Relaxed structures: Aem2 Bi2TeO5(100) on Fd-3m Ge(100)

1 cell of Bi2TeO5(100) on 3 of Ge(100), with [001] along [001]; the film is strained by +3.2% and +3.0% in the plane and −2.4% along its normal. The learned potential PET-MAD placed the film on the substrate, for up to three pairs of terminations. DFT then relaxed up to 6 Å on each side of the interface, with the rest of the substrate held and the rest of the film rigid, and the same atoms of each slab alone.

The interface (16 Bi, 48 Ge, 6 H, 40 O and 8 Te atoms), relaxed in r2SCAN+rVV10:
118
Lattice="4.0008 4.0008 0 -8.0016 4.0008 0 0 0 60.48" pbc="T T F"
H -2.807 2.016 7.802
H -1.188 2.007 7.807
H 1.194 2.016 7.802
H -5.189 6.008 7.807
H -2.807 6.016 7.802
H -1.188 6.008 7.807
Ge -3.996 2.009 8.747
Ge 0.005 2.009 8.747
Ge -3.996 6.01 8.747
Ge 0.003 0.008 10.124
Ge -3.997 4.009 10.124
Ge 0.003 4.009 10.124
Ge -5.998 4.005 11.533
Ge -1.997 4.005 11.533
Ge 2.004 4.005 11.533
Ge -2 2.005 12.954
Ge 2.001 2.005 12.954
Ge -2 6.005 12.954
Ge -4.001 2 14.371
Ge 0 2 14.371
Ge -4.001 6.001 14.371
Ge 0 0 15.785
Ge -4.001 4.001 15.785
Ge 0 4.001 15.785
Ge -6.001 4.001 17.2
Ge -2 4.001 17.2
Ge 2 4.001 17.2
Ge -2 2 18.614
Ge 2 2 18.614
Ge -2 6.001 18.614
Ge -4.001 2 20.029
Ge 0 2 20.029
Ge -4.001 6.001 20.029
Ge 0 0 21.443
Ge -4.001 4.001 21.443
Ge 0 4.001 21.443
Ge -6.001 4.001 22.858
Ge -2 4.001 22.858
Ge 2 4.001 22.858
Ge -2 2 24.272
Ge 2 2 24.272
Ge -2 6.001 24.272
Ge -0.001 2.073 25.685
Ge 0.013 5.925 25.672
Ge -4.011 5.994 25.709
Ge -3.959 3.906 27.043
Ge -0.014 0.078 27.051
Ge -0.003 4.01 27.233
Ge -5.999 3.879 28.395
Ge -2.07 4.013 28.635
Ge 2.072 4.169 28.614
Ge -5.215 5.963 29.45
Ge -2.685 6.06 30.008
Ge -2.623 2.077 30.149
O -5.98 5.633 31.186
O -1.159 2.274 31.585
Te -0.731 4.021 32.268
Te -5.051 4.393 32.279
Bi 3.167 3.884 32.465
O 0.955 3.663 33.079
O -6.541 3.969 33.352
O -4.607 5.839 33.462
O -1.695 3.909 33.871
O -0.816 0.769 34.37
Bi 0.988 1.763 35.148
Bi -2.575 2 35.302
Bi -2.809 5.944 35.414
O -0.753 2.286 36.439
O -6.63 4.037 36.359
O -2.953 3.877 36.535
O -0.959 5.878 36.573
O 1.282 4.293 36.749
O -4.597 6.071 36.724
Bi -4.778 4.057 37.768
Bi -0.696 4.108 37.795
Bi 3.061 3.871 37.898
O 1.621 2.539 38.847
O -3.853 1.96 39.2
O -3.002 5.043 39.219
O -1.102 1.678 39.897
O -6.642 3.78 39.895
Te -2.756 2.042 40.714
Te -2.78 6.093 40.728
Bi 1.146 1.99 40.771
O 0.867 4.329 41.399
O -4.552 6.164 41.35
O -1.131 2.325 42.959
O -6.55 4.162 43.007
Te -0.742 4.035 43.647
Bi 3.154 3.98 43.584
Te -4.774 4.086 43.622
O 0.914 3.671 44.458
O -4.639 5.773 44.456
O -4.991 3.04 45.134
O -1.832 3.953 45.165
O -0.38 0.539 45.508
Bi 1.061 1.871 46.454
Bi -2.692 2.108 46.56
Bi -2.78 6.062 46.581
O -0.715 2.298 47.606
O -6.601 4.071 47.624
O -2.953 3.877 47.779
O -0.959 5.878 47.817
O 1.282 4.293 47.993
O -4.597 6.071 47.968
Bi -4.768 4.059 49.005
Bi -0.694 4.1 49.04
Bi 3.082 3.886 49.125
O 1.635 2.542 50.089
O -3.879 1.964 50.444
O -2.876 4.952 50.444
O -1.11 1.801 51.113
O -6.847 3.733 51.083
Te -2.816 6.06 51.946
Te -2.781 1.964 51.96
Bi 1.216 2.034 52.017
O -4.596 5.914 52.542
O 0.91 4.212 52.563

The strained slab of Aem2 Bi2TeO5(100) alone (16 Bi, 40 O and 8 Te atoms), relaxed in r2SCAN+rVV10:
64
Lattice="4.0008 4.0008 0 -8.0016 4.0008 0 0 0 34.56" pbc="T T F"
O -1.009 2.203 6.911
O -6.6 3.858 6.982
Te -4.823 4.041 7.54
Te -0.763 3.959 7.509
Bi 3.214 4.03 7.475
O 0.9 3.846 8.357
O -4.882 5.7 8.411
O -4.849 2.912 9.012
O -1.863 3.925 9.009
O -0.39 0.544 9.399
Bi 1.089 1.867 10.356
Bi -2.672 2.068 10.427
Bi -2.755 6.025 10.461
O -0.71 2.286 11.5
O -6.572 4.044 11.475
O -2.939 3.855 11.646
O -0.944 5.856 11.684
O -4.582 6.049 11.835
O 1.297 4.27 11.86
Bi -4.764 4.034 12.878
Bi -0.682 4.086 12.905
Bi 3.075 3.848 13.008
O 1.636 2.517 13.957
O -3.839 1.937 14.311
O -2.987 5.021 14.329
O -1.087 1.656 15.008
O -6.628 3.757 15.006
Te -2.741 2.019 15.825
Te -2.765 6.071 15.838
Bi 1.161 1.968 15.882
O 0.882 4.306 16.509
O -4.538 6.142 16.461
O -1.117 2.303 18.069
O -6.536 4.139 18.118
Bi 3.169 3.957 18.695
Te -4.76 4.064 18.732
Te -0.727 4.012 18.757
O 0.928 3.649 19.568
O -4.625 5.75 19.567
O -4.976 3.017 20.245
O -1.817 3.93 20.275
O -0.365 0.517 20.619
Bi 1.075 1.849 21.564
Bi -2.677 2.085 21.671
Bi -2.765 6.04 21.692
O -0.7 2.276 22.717
O -6.586 4.048 22.735
O -2.939 3.855 22.889
O -0.944 5.856 22.928
O 1.297 4.27 23.104
O -4.582 6.049 23.079
Bi -4.753 4.037 24.115
Bi 3.097 3.864 24.235
Bi -0.679 4.078 24.151
O 1.649 2.519 25.2
O -3.865 1.942 25.555
O -2.861 4.929 25.555
O -1.096 1.778 26.224
O -6.832 3.711 26.193
Te -2.766 1.942 27.07
Bi 1.231 2.012 27.128
Te -2.802 6.037 27.056
O 0.925 4.189 27.674
O -4.582 5.891 27.652
